Relaxed structures: P-4m2 InGaAs2(100) [zincblende (110)] on P-1 Te3SeO8(001)

4 cells of InGaAs2(100) on 3 of Te3SeO8(001), with [01-1] along [1-10]; the film is strained by +0.1% and −4.7% in the plane and +1.6% along its normal. The learned potential PET-MAD placed the film on the substrate, for up to three pairs of terminations. DFT then relaxed up to 6 Å on each side of the interface, with the rest of the substrate held and the rest of the film rigid, and the same atoms of each slab alone.

The strained slab of P-4m2 InGaAs2(100) [zincblende (110)] alone (48 As, 24 Ga and 24 In atoms), relaxed in r2SCAN+rVV10:
96
Lattice="-2.4453 6.4616 0 -12.0144 -6.4616 0 0 0 38.4" pbc="T T F"
As -10.674 -3.668 7.391
As -8.282 -0.438 7.391
As -1.052 -0.438 7.391
As -5.89 2.792 7.391
In -10.647 -1.196 8.022
In -3.417 -1.197 8.021
In -8.255 2.034 8.022
In -1.025 2.035 8.022
Ga -9.802 -4.207 9.632
Ga -7.409 -0.976 9.632
Ga -5.018 2.255 9.632
Ga -2.625 5.486 9.632
As -7.471 -3.402 9.697
As -12.308 -0.171 9.697
As -5.078 -0.172 9.697
As -2.686 3.059 9.697
As -10.846 -3.521 11.782
In -10.972 -0.95 11.808
In -3.742 -0.95 11.808
As -8.453 -0.29 11.781
As -1.224 -0.29 11.781
In -8.58 2.28 11.808
In -1.35 2.281 11.808
As -6.061 2.94 11.781
Ga -9.774 -4.212 13.891
As -7.46 -3.392 13.892
Ga -7.381 -0.981 13.891
As -12.297 -0.161 13.892
As -5.067 -0.161 13.892
Ga -4.989 2.249 13.891
As -2.675 3.07 13.892
Ga -2.597 5.48 13.891
As -10.877 -3.52 15.989
In -10.995 -0.962 15.99
In -3.765 -0.963 15.99
As -8.485 -0.289 15.989
As -1.255 -0.289 15.989
In -8.602 2.268 15.99
In -1.373 2.268 15.99
As -6.093 2.942 15.989
Ga -9.774 -4.212 18.087
As -7.46 -3.392 18.088
Ga -7.381 -0.981 18.087
As -12.297 -0.161 18.088
As -5.067 -0.161 18.088
Ga -4.989 2.249 18.087
As -2.675 3.07 18.088
Ga -2.597 5.48 18.087
As -10.877 -3.52 20.185
In -10.995 -0.962 20.186
In -3.765 -0.963 20.186
As -8.485 -0.289 20.185
As -1.255 -0.289 20.185
In -8.602 2.268 20.186
In -1.373 2.268 20.186
As -6.093 2.942 20.185
Ga -9.774 -4.212 22.283
As -7.46 -3.392 22.284
Ga -7.381 -0.981 22.283
As -12.297 -0.161 22.284
As -5.067 -0.161 22.284
Ga -4.989 2.249 22.283
As -2.675 3.07 22.284
Ga -2.597 5.48 22.283
As -10.877 -3.52 24.381
In -10.995 -0.962 24.382
In -3.765 -0.963 24.382
As -8.485 -0.289 24.381
As -1.255 -0.289 24.381
In -8.602 2.268 24.382
In -1.373 2.268 24.382
As -6.093 2.942 24.381
Ga -9.758 -4.234 26.441
Ga -7.366 -1.003 26.441
Ga -4.974 2.228 26.441
Ga -2.582 5.459 26.441
As -7.434 -3.424 26.519
As -12.271 -0.194 26.519
As -5.041 -0.194 26.519
As -2.649 3.037 26.519
As -10.891 -3.521 28.506
As -8.499 -0.29 28.506
As -1.269 -0.29 28.506
As -6.106 2.941 28.506
In -11.026 -0.955 28.729
In -3.796 -0.955 28.729
In -8.633 2.276 28.729
In -1.404 2.276 28.729
Ga -9.45 -4.459 30.21
Ga -7.058 -1.228 30.21
Ga -4.666 2.002 30.21
Ga -2.273 5.233 30.21
As -7.362 -3.491 31.011
As -12.2 -0.261 31.011
As -4.97 -0.261 31.011
As -2.578 2.97 31.011

The interface (48 As, 24 Ga, 24 In, 96 O, 12 Se and 36 Te atoms), relaxed in r2SCAN+rVV10:
240
Lattice="-2.4453 6.4616 0 -12.0144 -6.4616 0 0 0 60.48" pbc="T T F"
O -10.216 -5.478 6.948
O -7.841 0.984 6.948
O -3.021 0.984 6.948
Se -8.984 -4.33 7.218
Se -6.609 2.131 7.218
Se -1.789 2.131 7.218
O -9.867 -2.966 7.777
O -7.493 3.495 7.777
O -2.673 3.495 7.777
O -12.102 -1.418 8.349
O -7.282 -1.418 8.349
Te -13.696 -0.38 8.306
Te -8.876 -0.38 8.306
Te -4.056 -0.38 8.306
O -4.907 5.043 8.349
O -10.659 1.571 8.621
O -5.839 1.571 8.621
O -1.019 1.571 8.621
Te -11.114 -2.701 9.596
Te -6.294 -2.701 9.596
Te -3.919 3.761 9.596
O -10.731 -5.656 9.741
O -8.356 0.805 9.741
O -3.537 0.805 9.741
O -9.832 -1.298 9.857
O -5.012 -1.298 9.857
O -2.637 5.163 9.857
O -9.677 -3.609 10.998
Te -11.636 1.003 10.95
Te -6.816 1.002 10.95
Te -1.996 1.003 10.95
O -7.302 2.853 10.998
O -2.482 2.853 10.998
O -11.974 -1.753 11.168
O -7.154 -1.753 11.168
O -4.779 4.709 11.168
O -12.766 0.482 12.419
O -7.947 0.482 12.419
O -3.127 0.482 12.419
O -12.596 -4.151 12.542
O -7.776 -4.151 12.542
O -5.401 2.311 12.542
Te -13.102 -2.32 12.621
Te -8.282 -2.32 12.621
Te -5.907 4.142 12.621
O -10.102 0.017 13.707
O -5.282 0.017 13.707
O -0.463 0.017 13.707
O -11.564 -2.106 13.807
O -6.744 -2.106 13.807
O -4.37 4.356 13.807
Te -11.195 -5.07 13.976
Te -8.82 1.391 13.976
Te -4 1.391 13.976
O -9.254 -2.901 14.933
O -6.88 3.561 14.933
O -2.06 3.561 14.933
Te -11.047 -0.933 15.232
Te -6.227 -0.933 15.232
O -12.643 0.091 15.182
O -7.823 0.091 15.182
O -3.003 0.091 15.182
Te -3.852 5.529 15.232
O -12.44 -4.831 15.816
O -10.065 1.631 15.816
O -5.245 1.631 15.816
Se -8.517 -3.457 16.367
Se -6.142 3.005 16.367
Se -1.323 3.005 16.367
O -12.088 -2.301 16.611
O -7.268 -2.301 16.611
O -4.894 4.161 16.611
O -10.023 -0.713 18.12
O -5.203 -0.713 18.12
O -2.829 5.749 18.12
Se -13.594 0.443 18.364
Se -8.774 0.443 18.364
Se -3.954 0.443 18.364
O -12.046 -4.644 18.915
O -9.671 1.817 18.915
O -4.852 1.817 18.915
Te -11.064 -2.081 19.499
Te -6.244 -2.081 19.499
Te -3.87 4.381 19.499
O -9.468 -3.105 19.55
O -7.094 3.357 19.55
O -2.274 3.357 19.55
O -12.857 -0.113 19.799
O -8.037 -0.113 19.799
O -3.217 -0.113 19.799
Te -8.471 -4.405 20.756
Te -6.097 2.057 20.756
Te -1.277 2.057 20.756
O -10.547 -0.908 20.925
O -5.727 -0.908 20.925
O -3.352 5.554 20.925
O -12.009 -3.03 21.025
O -7.189 -3.03 21.025
O -4.814 3.431 21.025
Te -13.829 -0.694 22.111
Te -9.009 -0.694 22.111
Te -4.189 -0.694 22.111
O -11.89 -5.325 22.19
O -9.515 1.137 22.19
O -4.696 1.137 22.19
O -9.345 -3.495 22.313
O -6.97 2.966 22.313
O -2.15 2.966 22.313
O -5.305 -1.257 23.57
O -10.144 -1.213 23.565
O -2.934 5.199 23.558
O -7.557 0.572 23.73
Te -10.52 -3.94 23.754
O -2.759 0.573 23.751
O -12.469 0.674 23.781
Te -8.05 2.41 23.789
Te -3.225 2.425 23.801
O -5.072 4.652 24.841
O -7.418 -1.714 24.867
O -1.643 2.727 24.876
O -8.988 -3.696 24.959
O -12.293 -1.546 24.98
O -6.525 2.577 25.002
Te -11.014 -0.151 25.117
Te -1.353 -0.419 25.168
Te -6.107 -0.306 25.156
O -11.446 -4.282 26.008
O -9.076 1.886 26.196
O -4.157 1.867 26.181
Te -8.428 -2.477 26.325
O -5.215 -1.704 26.321
Te -13.156 -2.692 26.425
O -9.991 -1.448 26.384
Te -6.023 3.798 26.417
O -2.817 4.739 26.363
O -2.713 -0.286 26.865
O -7.443 -0.14 26.857
O -12.009 0.561 26.916
Se -11.118 -5.306 27.366
Se -3.344 1.21 27.513
Se -8.298 1.253 27.55
O -1.854 2.057 27.505
O -7.012 2.341 27.801
O -10.777 -4.04 28.461
As -8.011 -3.603 29.923
As -5.743 -0.341 29.921
As -12.962 -0.535 29.972
As -3.546 3.01 30.017
Ga -10.259 -4.558 30.294
Ga -7.817 -1.348 30.71
Ga -5.584 1.928 30.743
Ga -3.102 5.235 30.782
As -11.601 -3.712 32.234
In -11.78 -1.149 32.22
In -4.589 -1.045 32.197
In -9.434 2.167 32.233
In -2.154 2.248 32.152
As -9.28 -0.403 32.394
As -2.103 -0.309 32.46
As -6.946 2.86 32.48
Ga -10.591 -4.357 34.4
As -8.264 -3.542 34.396
As -13.054 -0.323 34.376
As -5.84 -0.298 34.391
As -3.424 2.943 34.371
Ga -8.159 -1.119 34.466
Ga -5.74 2.122 34.482
Ga -3.366 5.359 34.478
As -11.664 -3.635 36.52
In -11.781 -1.078 36.521
In -4.551 -1.078 36.521
As -9.271 -0.404 36.52
As -2.041 -0.404 36.52
In -9.389 2.153 36.521
In -2.159 2.153 36.521
As -6.879 2.827 36.52
Ga -10.56 -4.327 38.618
As -8.246 -3.507 38.619
Ga -8.168 -1.096 38.618
As -13.083 -0.276 38.619
As -5.854 -0.276 38.619
Ga -5.775 2.134 38.618
As -3.461 2.954 38.619
Ga -3.383 5.365 38.618
As -11.664 -3.635 40.716
In -11.781 -1.078 40.717
In -4.551 -1.078 40.717
As -9.271 -0.404 40.716
As -2.041 -0.404 40.716
In -9.389 2.153 40.717
In -2.159 2.153 40.717
As -6.879 2.827 40.716
Ga -10.56 -4.327 42.815
As -8.246 -3.507 42.815
Ga -8.168 -1.096 42.815
As -13.083 -0.276 42.815
As -5.854 -0.276 42.815
Ga -5.775 2.134 42.815
As -3.461 2.954 42.815
Ga -3.383 5.365 42.815
As -11.664 -3.635 44.912
In -11.781 -1.078 44.913
In -4.551 -1.078 44.913
As -9.271 -0.404 44.912
As -2.041 -0.404 44.912
In -9.389 2.153 44.913
In -2.159 2.153 44.913
As -6.879 2.827 44.912
Ga -10.56 -4.327 47.011
As -8.246 -3.507 47.011
Ga -8.168 -1.096 47.011
As -13.083 -0.276 47.011
As -5.854 -0.276 47.011
Ga -5.775 2.134 47.011
As -3.461 2.954 47.011
Ga -3.383 5.365 47.011
As -11.63 -3.628 49.116
In -11.756 -1.06 49.089
In -4.526 -1.06 49.089
As -9.238 -0.397 49.116
As -2.008 -0.397 49.116
In -9.363 2.17 49.089
In -2.134 2.17 49.089
As -6.846 2.834 49.116
As -8.253 -3.524 51.204
As -13.09 -0.293 51.204
As -5.86 -0.293 51.204
As -3.468 2.938 51.204
Ga -10.581 -4.337 51.263
Ga -8.189 -1.106 51.263
Ga -5.797 2.124 51.263
Ga -3.405 5.355 51.263
In -11.418 -1.319 52.864
In -4.189 -1.319 52.864
In -9.026 1.911 52.864
In -1.796 1.911 52.864
As -11.452 -3.788 53.511
As -9.06 -0.557 53.511
As -1.83 -0.557 53.511
As -6.668 2.673 53.511

The strained slab of P-4m2 InGaAs2(100) [zincblende (110)] alone (48 As, 24 Ga and 24 In atoms), relaxed in r2SCAN+rVV10:
96
Lattice="-2.4453 6.4616 0 -12.0144 -6.4616 0 0 0 38.4" pbc="T T F"
As -8.152 -3.602 7.394
As -12.988 -0.373 7.392
As -5.757 -0.372 7.391
As -3.366 2.858 7.392
Ga -10.241 -4.573 8.2
Ga -7.846 -1.34 8.2
Ga -5.455 1.89 8.2
Ga -3.063 5.12 8.2
In -11.812 -1.062 9.669
In -4.582 -1.061 9.669
In -9.42 2.17 9.67
In -2.19 2.169 9.669
As -11.686 -3.627 9.898
As -9.294 -0.396 9.898
As -2.064 -0.396 9.898
As -6.901 2.836 9.898
As -8.225 -3.539 11.875
As -13.062 -0.308 11.874
As -5.832 -0.308 11.875
As -3.44 2.923 11.875
Ga -10.55 -4.346 11.962
Ga -8.157 -1.115 11.962
Ga -5.765 2.115 11.962
Ga -3.372 5.346 11.962
As -11.663 -3.634 14.019
In -11.781 -1.077 14.02
In -4.551 -1.077 14.02
As -9.271 -0.404 14.019
As -2.041 -0.404 14.019
In -9.388 2.154 14.02
In -2.159 2.154 14.02
As -6.879 2.827 14.019
Ga -10.56 -4.326 16.117
As -8.246 -3.506 16.118
Ga -8.167 -1.096 16.117
As -13.083 -0.275 16.118
As -5.853 -0.275 16.118
Ga -5.775 2.135 16.117
As -3.461 2.955 16.118
Ga -3.383 5.366 16.117
As -11.663 -3.634 18.215
In -11.781 -1.077 18.216
In -4.551 -1.077 18.216
As -9.271 -0.404 18.215
As -2.041 -0.404 18.215
In -9.388 2.154 18.216
In -2.159 2.154 18.216
As -6.879 2.827 18.215
Ga -10.56 -4.326 20.313
As -8.246 -3.506 20.314
Ga -8.167 -1.096 20.313
As -13.083 -0.275 20.314
As -5.853 -0.275 20.314
Ga -5.775 2.135 20.313
As -3.461 2.955 20.314
Ga -3.383 5.366 20.313
As -11.663 -3.634 22.411
In -11.781 -1.077 22.412
In -4.551 -1.077 22.412
As -9.271 -0.404 22.411
As -2.041 -0.404 22.411
In -9.388 2.154 22.412
In -2.159 2.154 22.412
As -6.879 2.827 22.411
Ga -10.56 -4.326 24.509
As -8.246 -3.506 24.51
Ga -8.167 -1.096 24.509
As -13.083 -0.275 24.51
As -5.853 -0.275 24.51
Ga -5.775 2.135 24.509
As -3.461 2.955 24.51
Ga -3.383 5.366 24.509
As -11.63 -3.627 26.614
In -11.756 -1.06 26.588
In -4.526 -1.06 26.588
As -9.238 -0.396 26.614
As -2.008 -0.396 26.614
In -9.363 2.171 26.588
In -2.134 2.171 26.588
As -6.846 2.835 26.614
As -8.252 -3.523 28.703
As -13.09 -0.292 28.703
As -5.86 -0.292 28.703
As -3.468 2.938 28.703
Ga -10.581 -4.336 28.762
Ga -8.189 -1.106 28.762
Ga -5.797 2.125 28.762
Ga -3.404 5.356 28.762
In -11.418 -1.319 30.362
In -4.188 -1.319 30.362
In -9.026 1.912 30.362
In -1.796 1.912 30.362
As -11.452 -3.787 31.01
As -9.06 -0.556 31.01
As -1.83 -0.556 31.01
As -6.668 2.674 31.01
